Relaxed structures: amorphous La60Hf23Sc17 oxynitride with 34% N

A learned potential made each cell by melting and quenching, and DFT then relaxed it at 0 K.

A cell of the glass, with its volume free (Hf10La25N20O38Sc7), relaxed in r2SCAN+rVV10:
100
Lattice="11.7234 0 0 0 11.7234 0 0 0 11.7234" pbc="T T T"
La 2.694 7.519 0.37
La 0.366 4.748 0.919
O 1.554 0.445 1.031
N 11.466 9.694 1.105
La 3.688 11.287 1.077
O 4.592 2.901 1.302
N 7.292 6.58 1.287
O 10.835 6.943 1.602
La 9.222 10.941 1.565
O 9.885 3.961 1.73
N 2.719 5 1.81
N 7.998 1.329 2.04
Hf 6.36 7.988 2.447
N 4.775 9.505 2.408
La 5.889 4.455 2.615
Sc 0.172 8.372 2.61
O 7.622 9.663 2.661
Hf 0.542 0.214 2.789
N 2.124 7.783 2.831
La 9.166 5.98 2.909
O 4.965 6.66 3.044
N 0.539 2.09 3.446
La 2.952 2.792 3.39
La 9.403 2.434 3.547
La 6.123 11.522 3.45
Hf 3.007 6.026 3.573
O 10.483 11.404 3.632
O 5.093 1.787 3.765
Hf 3.306 9.196 3.913
N 1.707 10.72 3.946
O 7.43 7.295 4.022
O 7.636 4.067 4.087
N 10.82 8.428 4.336
N 4.443 4.532 4.627
O 10.251 4.777 4.639
O 1.645 4.921 4.694
La 8.589 9.214 4.911
O 4.33 10.742 5.024
Hf 11.622 10.112 5.301
O 7.388 11.265 5.323
N 3.619 7.755 5.401
La 11.628 6.478 5.583
O 2.708 1.922 5.75
La 5.91 2.744 5.708
La 5.76 6.551 5.659
La 0.259 2.471 5.825
Sc 2.605 11.631 5.885
O 9.407 2.491 6.129
Sc 8.958 4.518 6.191
O 0.553 0.252 6.396
O 7.125 8.371 6.627
La 2.862 4.552 6.748
N 10.087 10.182 6.677
O 7.036 4.661 6.797
N 1.194 9.392 6.753
La 5.729 10.353 6.996
La 8.73 0.417 7.163
Hf 2.535 7.943 7.23
N 9.955 5.998 7.302
N 1.393 6.348 7.397
O 6.189 0.947 7.568
O 4.632 3.318 7.557
O 3.606 11.128 7.646
O 4.527 6.251 7.79
O 0.899 3.448 7.926
Hf 0.153 10.653 8.177
La 8.74 7.955 8.306
O 10.498 0.5 8.737
La 4.157 1.428 8.749
La 6.063 4.565 8.912
O 8.057 10.357 8.852
La 11.612 5.566 9.071
O 5.234 9.321 9.138
O 2.938 8.259 9.2
Sc 4.789 7.319 9.425
N 1.547 11.582 9.481
Sc 3.321 10.219 9.602
N 6.877 6.888 9.711
La 0.577 2.076 9.799
N 11.225 9.576 9.889
Sc 9.578 11.033 10.141
O 4.839 3.114 10.297
O 9.68 6.76 10.404
O 10.88 3.768 10.687
La 6.681 10.031 10.695
N 4.883 0.014 10.802
O 7.575 4.087 10.902
O 4.172 6.036 10.917
O 8.038 0.343 11.045
O 1.842 3.596 11.082
Hf 7.944 6.066 11.156
O 0.646 6.788 11.168
Hf 10.749 8.232 11.445
Hf 0.78 10.806 11.356
O 10.793 0.514 11.506
O 8.954 9.35 11.451
N 2.612 9.826 11.538
La 6.165 1.815 11.694
La 9.285 2.515 11.701
Sc 3.603 4.17 11.688

A cell of the glass, with its volume free (Hf10La25N20O38Sc7), relaxed in r2SCAN+rVV10:
100
Lattice="11.6797 0 0 0 11.6797 0 0 0 11.6797" pbc="T T T"
N 2.998 1.772 0.043
La 10.711 3.786 0.293
La 7.469 9.832 0.274
Hf 2.118 6.241 0.469
Hf 5.265 6.3 0.494
N 2.284 10.335 0.453
Hf 4.115 9.421 0.641
O 0.29 1.846 0.745
La 11.597 9.034 0.66
La 5.055 1.125 0.837
O 5.787 4.064 0.766
N 6.531 7.745 1.097
O 9.361 8.402 1.106
N 8.222 0.212 1.341
O 0.781 4.821 1.282
O 9.41 5.581 1.687
N 3.692 5.421 1.813
N 5.46 10.652 1.759
La 10.482 0.488 1.965
O 1.309 7.435 1.976
O 9.696 2.792 2.14
La 2.073 2.887 2.062
O 3.704 8.756 2.573
O 11.447 10.221 2.83
O 4.345 2.27 2.917
Hf 5.288 4.184 2.945
Hf 8.45 4.247 2.97
La 8.227 7.592 3.051
La 11.505 5.946 3.233
La 2.03 10.395 3.176
O 6.951 2.852 3.35
N 6.835 5.587 3.427
La 7.355 0.56 3.458
Hf 5.3 9.59 3.547
O 1.962 0.968 3.707
La 3.208 6.789 3.68
O 1.002 3.933 4.012
O 7.371 9.742 3.995
O 9.506 0.558 4.445
N 9.74 4.704 4.393
Sc 3.782 1.138 4.533
O 10.251 7.718 4.452
N 4.419 4.837 4.724
N 4.261 10.814 4.736
La 10.838 2.665 4.911
N 5.116 7.977 4.934
La 10.574 10.031 5.131
O 1.314 6.415 5.195
Hf 6.001 6.21 5.351
O 1.35 9.615 5.464
La 2.267 4.184 5.939
Sc 7.292 9.166 5.986
O 3.597 2.117 6.219
N 7.728 7.14 6.17
La 9.818 6.131 6.299
O 0.834 2.453 6.484
Hf 1.297 7.92 6.509
Sc 4.218 9.326 6.532
O 6.617 1.006 6.621
O 8.878 10.025 6.751
La 5.6 3.149 7.005
La 8.831 0.985 7.078
N 9.9 3.384 7.089
O 11.026 11.543 7.082
O 5.562 5.631 7.29
La 1.66 0.375 7.358
N 2.968 7.869 7.61
N 5.983 9.317 7.57
N 11.357 7.926 7.706
O 3.622 10.791 7.936
O 0.924 4.977 8.022
Sc 0.052 3.11 8.219
La 7.035 7.44 8.518
O 7.286 3.134 8.643
La 5.8 11.396 8.694
Sc 9.043 3.974 8.884
La 10.298 9.999 8.85
La 3.93 5.941 9.022
Sc 11.673 6.451 9.083
N 4.527 3.533 9.158
O 9.709 5.892 9.154
O 8.377 11.629 9.173
N 1.42 1.807 9.251
O 0.956 10.656 9.369
La 2.727 9.319 9.578
O 10.408 2.807 9.808
O 8.479 8.57 10.009
Hf 2.815 2.956 10.139
N 6.131 5.879 10.299
Hf 6.286 3.746 10.433
O 2.296 4.855 10.602
O 5.068 10.186 10.634
O 6.397 1.616 10.733
O 0.627 7.235 10.837
La 8.674 1.339 10.938
Sc 1.172 0.44 11.022
O 8.334 3.996 10.978
N 3.703 7.441 11.329
La 8.535 6.561 11.363
O 10.847 11.15 11.422

A cell of the glass, with its volume free (Hf9La26N19O39Sc7), relaxed in r2SCAN+rVV10:
100
Lattice="11.6819 0 0 0 11.6819 0 0 0 11.6819" pbc="T T T"
O 11.506 3.115 0.087
N 9.539 9.068 0.287
O 4.229 0.343 0.71
O 10.693 5.954 0.726
Hf 6.687 3.839 0.837
Sc 11.65 1.227 0.995
O 6.591 10.729 0.993
O 0.584 10.729 1.137
La 4.426 7.021 1.164
La 8.183 6.735 1.343
N 6.69 1.939 1.511
Sc 10.182 3.969 1.52
O 3.745 9.32 1.485
O 2.076 6.067 1.571
La 0.403 7.727 1.619
O 5.071 4.622 1.76
La 8.976 10.926 1.944
La 3.699 2.384 1.954
N 9.961 1.663 2.103
O 1.5 1.534 2.273
Sc 5.069 10.623 2.301
N 8.201 4.414 2.425
N 6.283 7.257 2.712
La 1.997 10.887 3.153
O 11.137 4.151 3.288
O 4.142 0.617 3.381
O 9.102 7.453 3.467
La 7.737 2.248 3.559
O 1.304 8.516 3.666
O 10.282 10.398 3.735
N 7.31 10.41 3.807
O 3.443 3.598 3.902
La 5.382 5.412 4.081
O 4.181 9.851 4.056
La 1.544 5.082 4.244
Hf 7.347 8.382 4.178
La 11.285 1.889 4.292
La 9.253 5.229 4.558
O 1.438 0.535 4.922
O 9.133 1.088 5.141
La 11.067 8.342 5.051
O 5.907 1.802 5.297
O 7.077 4.459 5.306
Sc 9.03 10.767 5.258
O 3.444 6.043 5.359
La 5.539 11.2 5.366
O 11.285 6.033 5.488
O 5.863 7.799 5.485
La 3.345 8.322 5.521
La 3.226 2.065 5.607
O 9.923 3.378 5.923
N 8.412 8.704 6.062
N 1.676 3.861 6.308
O 10.663 10.147 6.371
Sc 6.419 3.102 6.636
O 1.251 8.55 6.598
O 3.559 11.305 6.696
La 1.078 10.941 6.935
O 11.471 1.159 7.144
Hf 9.504 1.773 7.164
Hf 6.769 8.318 7.265
La 11.21 4.678 7.47
O 8.76 11.538 7.514
N 4.623 3.387 7.602
La 3.133 5.132 7.597
N 6.154 10.26 7.616
Sc 9.449 9.635 7.901
N 3.848 8.35 7.96
N 7.658 2.357 8.078
O 5.981 6.503 8.202
Hf 4.15 10.353 8.443
Sc 7.004 0.357 8.516
O 9.221 5.619 8.461
O 10.395 2.768 8.819
La 1.516 8.129 8.934
O 8.098 8.4 8.896
N 10.911 9.055 9.199
N 2.158 10.742 9.169
La 7.253 4.824 9.259
O 0.435 5.954 9.312
La 0.73 1.606 9.365
Hf 4.374 2.49 9.439
O 4.962 0.539 9.484
Hf 4.841 7.409 9.628
N 2.523 3.094 9.988
La 10.008 6.99 10.087
O 3.253 6.425 10.209
O 4.731 9.372 10.325
N 7.639 0.157 10.417
La 9.144 2.016 10.639
N 10.95 0.42 10.802
N 5.786 2.976 10.81
La 7.225 9.413 10.846
Hf 11.106 10.042 11.012
La 1.408 4.885 11.231
N 6.276 6.941 11.177
O 8.36 4.364 11.332
O 1.015 8.592 11.28
La 2.743 10.493 11.448
Hf 6.05 0.837 11.566

A cell of the glass, with its volume free (Hf10La25N20O38Sc7), relaxed in r2SCAN+rVV10:
100
Lattice="11.7251 0 0 0 11.7251 0 0 0 11.7251" pbc="T T T"
N 4.577 1.636 0.071
O 9.979 9.671 0.316
Hf 8.344 3.596 0.351
O 1.179 3.907 0.521
Sc 6.085 0.271 0.581
N 7.693 1.693 0.726
N 2.276 9.408 0.686
N 6.682 4.683 0.895
O 11.547 6.962 0.931
N 4.502 7.37 0.963
La 7.542 9.073 0.969
N 9.969 4.351 1.245
O 4.761 10.56 1.334
Sc 5.417 2.965 1.434
La 1.957 5.955 1.532
La 0.178 9.174 1.566
La 11.531 2.708 2.139
N 4.029 4.416 2.146
Hf 5.46 5.988 2.062
La 9.511 6.362 2.117
Hf 3.662 8.847 2.13
O 8.068 10.944 2.313
O 7.227 7.111 2.529
O 10.192 0.743 2.826
Hf 7.89 1.299 2.827
N 5.809 1.575 2.999
La 3.943 0.174 3.141
O 1.954 1.528 3.133
O 0.916 4.704 3.211
N 2.147 7.826 3.313
O 8.519 2.984 3.729
O 11.644 10.067 3.852
O 5.162 6.462 4.042
N 4.414 9.637 4.04
Hf 9.551 10.918 4.012
La 3.056 3.479 4.13
O 8.918 9.001 4.237
O 9.754 5.618 4.397
La 6.544 8.509 4.42
N 8.08 0.452 4.799
La 7.226 4.707 4.768
Hf 11.632 5.135 4.919
Hf 1.116 8.69 4.915
La 0.899 0.541 5.053
Sc 3.426 6.679 5.082
N 11.468 2.895 5.151
Sc 9.438 2.053 5.411
O 3.703 0.568 5.551
La 6.072 1.434 5.612
N 5.092 3.627 5.617
O 2.181 5.161 5.644
N 0.008 7.225 5.636
O 10.44 0.003 5.769
O 7.48 6.726 5.904
La 9.556 7.885 6.134
O 2.587 8.057 6.226
O 7.963 3.1 6.41
La 3.918 9.966 6.368
O 1.402 10.307 6.354
O 6.119 9.119 6.751
O 4.48 6.503 6.897
O 11.264 4.952 6.962
Hf 0.023 2.984 7.242
O 1.299 1.419 7.263
Hf 4.783 4.597 7.357
Sc 6.32 7.225 7.609
O 9.758 9.555 7.724
N 10.087 2.028 7.809
La 1.21 6.453 7.837
O 5.856 0.843 7.935
Hf 10.076 11.563 7.852
La 9.055 5.19 8.035
La 3.457 1.275 8.086
N 6.497 5.031 8.286
Sc 1.297 10.257 8.431
O 3.62 3.544 8.584
O 8.227 7.323 8.559
La 7.718 2.328 8.686
La 6.469 10.395 8.917
O 8.458 0.089 9.016
N 3.31 10.63 9.034
O 10.848 6.427 9.116
O 1.137 8.429 9.087
O 0.541 3.58 9.205
N 11.426 11.329 9.342
O 5.546 7.932 9.457
Sc 0.167 1.617 9.842
La 10.081 8.426 9.853
N 8.694 4.132 10.146
O 2.11 1.502 10.2
La 3.326 8.054 10.408
O 2.376 5.983 10.497
La 6.845 6.15 10.502
La 2.962 3.596 10.837
La 11.231 4.918 10.928
N 7.023 10.648 11.105
La 3.049 11.484 11.324
La 9.351 0.078 11.442
O 10.919 1.816 11.531
O 8.567 7.315 11.509

A cell of the glass, with its volume free (Hf9La26N20O39Sc8), relaxed in r2SCAN+rVV10:
102
Lattice="11.8913 0 0 0 11.8913 0 0 0 11.8913" pbc="T T T"
N 11.045 2.558 0.133
Hf 7.111 6.633 0.349
Sc 0.859 6.878 0.26
O 8.062 8.428 0.279
N 2.873 2.233 0.422
Sc 9.531 4.036 0.443
N 5.411 11.652 0.723
O 5.19 7.485 0.845
Hf 4.374 3.708 0.886
N 11.376 8.333 0.855
O 2.298 11.037 0.999
Hf 6.78 1.302 1.08
O 6.188 4.91 1.343
La 4.291 9.633 1.386
O 8.142 2.998 1.568
La 1.06 3.278 1.804
O 0.531 5.617 1.797
Sc 3.403 0.765 1.893
La 9.958 0.945 1.926
O 5.132 2.165 2.233
N 3.339 4.729 2.376
O 2.606 8.046 2.446
O 9.742 4.854 2.464
N 7.834 0.403 2.61
La 10.179 7.111 2.601
O 7.647 6.615 2.695
La 0.828 9.618 2.666
Hf 7.693 4.507 2.928
La 4.973 6.455 2.94
O 11.353 2.319 3.223
O 11.172 11.303 3.222
O 2.331 1.767 3.278
Hf 1.82 6.105 3.338
O 3.708 11.085 3.326
O 5.423 8.928 3.47
O 0.273 7.427 3.915
La 5.991 11.804 3.945
O 5.963 4.663 4.133
La 3.929 3.295 4.292
N 1.405 4.6 4.64
La 7.295 8.279 4.619
La 0.765 0.811 4.712
La 10.852 4.026 4.699
O 3.327 6.782 4.69
O 8.494 4.23 4.79
La 3.495 9.229 4.898
N 9.626 8.509 5.048
O 1.278 10.054 5
La 9.609 10.894 5.061
O 5.348 1.618 5.35
N 7.349 10.607 5.565
O 10.877 2.085 5.887
La 11.826 8.247 6.08
La 6.885 4.667 6.427
O 6.448 7.115 6.511
O 2.09 0.879 6.581
La 2.459 5.7 6.566
O 4.18 4.063 6.779
O 4.552 10.47 6.88
O 2.616 8.355 7.044
N 10.964 11.149 7.066
La 4.142 1.632 7.274
Hf 6.413 11.046 7.357
N 0.358 6.317 7.53
Sc 10.562 1.237 7.58
La 1.818 10.659 7.601
La 8.547 7.934 7.688
N 8.782 5.722 8.107
La 4.885 8.234 8.095
N 6.882 9.498 8.453
N 6.595 3.648 8.602
O 8.863 1.153 8.691
N 5.896 0.567 8.835
La 10.907 4.952 8.882
O 11.309 2.467 9.033
O 3.406 6.55 9.037
N 0.45 9.278 8.96
Sc 10.625 10.387 8.982
Sc 1.272 7.399 9.146
O 3.191 2.46 9.276
La 4.477 4.358 9.353
Hf 7.152 2.021 9.62
Sc 7.778 5.063 9.747
O 9.338 8.961 9.714
O 2.283 11.595 9.73
N 6.159 6.37 10.35
La 1.271 1.81 10.369
N 11.19 11.76 10.414
Hf 9.987 1.533 10.528
O 8.752 3.319 10.457
N 11.729 6.507 10.455
O 4.813 9.092 10.492
La 4.302 0.478 10.654
La 7.175 9.991 10.744
Hf 4.228 7.118 10.987
La 0.992 10.132 11.148
O 5.807 2.469 11.247
Sc 9.984 7.665 11.171
O 2.283 7.936 11.16
O 8.2 0.796 11.439
O 3.741 5.154 11.459
N 8.89 5.863 11.539

A cell of the glass, with its volume free (Hf10La25N20O38Sc7), relaxed in r2SCAN+rVV10:
100
Lattice="11.7846 0 0 0 11.7846 0 0 0 11.7846" pbc="T T T"
Hf 5.288 7.797 0.008
La 1.666 9.894 0.232
N 6.823 6.379 0.425
Hf 10.458 7.341 0.437
O 0.531 7.964 0.36
La 2.449 2.464 0.52
La 5.015 11.43 0.467
O 8.242 11.643 0.617
Sc 11.299 0.889 1.041
N 6.551 2.581 1.076
La 5.358 4.664 1.191
N 3.924 6.965 1.214
N 6.091 9.127 1.348
La 10.717 4.098 1.356
O 9.507 9.186 1.399
O 9.727 1.918 1.665
N 3.242 0.571 1.817
Hf 7.755 1.366 2.039
O 9.707 6.285 2.018
Sc 7.549 10.254 1.994
Hf 2.528 6.027 2.325
O 0.74 2.151 2.37
O 0.562 5.477 2.431
La 7.676 7.279 2.594
N 11.629 11.38 2.663
N 6.395 11.761 2.763
N 3.455 4.298 2.875
Hf 1.861 0.103 3.205
La 4.594 8.681 3.305
Sc 10.326 9.853 3.336
La 4.788 1.737 3.659
O 10.351 4.03 3.721
O 8.229 9.432 3.681
Sc 10.814 6.28 3.816
N 2.57 10.06 3.816
O 8.161 1.862 4.011
N 5.997 6.345 4.036
O 11.41 8.324 3.965
La 10.501 1.423 4.068
N 2.867 6.843 4.148
La 1.119 3.73 4.2
La 7.977 4.259 4.371
Sc 1.587 8.453 4.515
O 2.645 1.152 4.749
Hf 4.429 5.277 4.711
O 9.01 6.42 4.761
O 5.637 3.611 4.874
O 9.991 11.079 5
La 7.302 11.062 5.234
N 5.427 9.429 5.349
O 0.097 5.79 5.417
O 5.457 0.782 5.672
O 0.161 2.137 5.747
O 2.514 4.045 5.993
La 3.689 10.946 6.028
La 6.408 7.581 6.373
O 8.492 3.875 6.477
O 1.882 8.776 6.468
La 11.528 10.174 6.64
O 4.528 5.984 6.651
La 1.934 6.204 6.782
La 9.888 5.964 6.937
Hf 1.992 2.308 7.108
La 6.044 2.726 7.072
O 7.585 9.807 7.306
La 9.829 2.015 7.466
O 2.22 0.339 7.71
N 10.637 8.358 7.688
O 10.744 11.723 8.027
N 7.604 1.248 8.068
N 3.852 2.604 8.167
N 8.062 7.014 8.17
O 4.746 10.839 8.241
O 11.682 5.471 8.415
N 0.578 2.655 8.525
Hf 8.881 8.801 8.598
Sc 6.798 11.239 8.633
O 2.473 6.717 8.97
La 3.607 8.824 9.009
Sc 3.919 0.778 9.121
La 4.198 4.948 9.306
O 9.53 3.365 9.462
O 6.449 4.067 9.529
La 0.615 0.426 9.565
La 0.229 7.538 9.556
O 1.506 9.589 9.746
Hf 11.376 3.974 9.802
O 5.208 7.239 9.783
O 8.206 10.481 9.842
O 5.735 0.602 10.206
La 7.95 5.837 10.17
La 7.435 2.176 10.396
N 9.68 8.296 10.558
O 2.763 0.638 10.76
N 10.756 5.565 11.178
O 3.981 9.502 11.232
O 0.117 2.622 11.432
O 3.735 4.109 11.38
Hf 9.495 10.255 11.382
N 11.276 11.185 11.425
